Computed properties of TiPtPd (P4/nmm)

This crystal was modelled from TiPtAu (P4/nmm; itself a constructed crystal) by replacing Au by Pd.

We optimised the atoms and lattice with plane-wave r2SCAN in our DFT code, keeping the symmetry. For comparison we relaxed it with the hybrid HSE06 (our DFT code), PBEsol (our DFT code) and the machine-learned potential MACE-MPA-0.

Computing times, on virtual CPUs of a shared AMD EPYC server
Method | k-points | One run
r2SCAN (our DFT code) | 11×11×5 | 55 s on 1 CPU
PBEsol (our DFT code) | 11×11×5 | 55 s on 1 CPU
HSE12s (our DFT code) | 9×9×4 | 74 s on 4 CPUs
HSE06 (our DFT code) | 9×9×4 | 72 s on 4 CPUs
MACE-MPA-0 | n/a | under 1 s on 1 CPU
One run is the wall time to compute the 6-atom cell from scratch, at fixed geometry with those k-points, plus any analysis of its bands, orbitals and charges, which differs between methods.

HSE06 tends to make a metal's bands too wide and its moments too large, so a GGA is often nearer to measurement. The density of states is a broadened average over interpolated bands, and can be 20% or more from the value at the Fermi level itself.

The crystal is tetragonal (P4/nmm). Its primitive cell in POSCAR format:
TiPtPd
1.0
3.2658 0 0
0 3.2658 0
0 0 8.6828
Ti Pt Pd
2 2 2
Direct
0.5 0 0.2454
0 0.5 0.7546
0.5 0 0.9019
0 0.5 0.0981
0.5 0 0.5891
0 0.5 0.4109

Property | Method and value
Formation energy (eV/atom) | r2SCAN gives −0.806, HSE06 gives −0.915, PBEsol gives −0.752, MACE-MPA-0 gives −0.756
Volume per atom (Å³) | r2SCAN gives 15.43, HSE06 gives 15.35, PBEsol gives 15.12, MACE-MPA-0 gives 15.75
Density of states at E_F (states/eV per atom) | r2SCAN gives 0.55, HSE06 gives 0.40, PBEsol gives 0.61
Highest phonon at Γ (cm⁻¹) | r2SCAN gives 248, HSE06 gives 250, PBEsol gives 249, MACE-MPA-0 gives 219

It has no band gap in r2SCAN. It has none in HSE12s or HSE06 either. Local-orbital vdW-DF2 in the program SIESTA disagrees on the volume per atom, giving 17.14 Å³.

At 0 K, r2SCAN finds no imaginary vibration at the zone centre, though PBEsol finds it unstable against strain.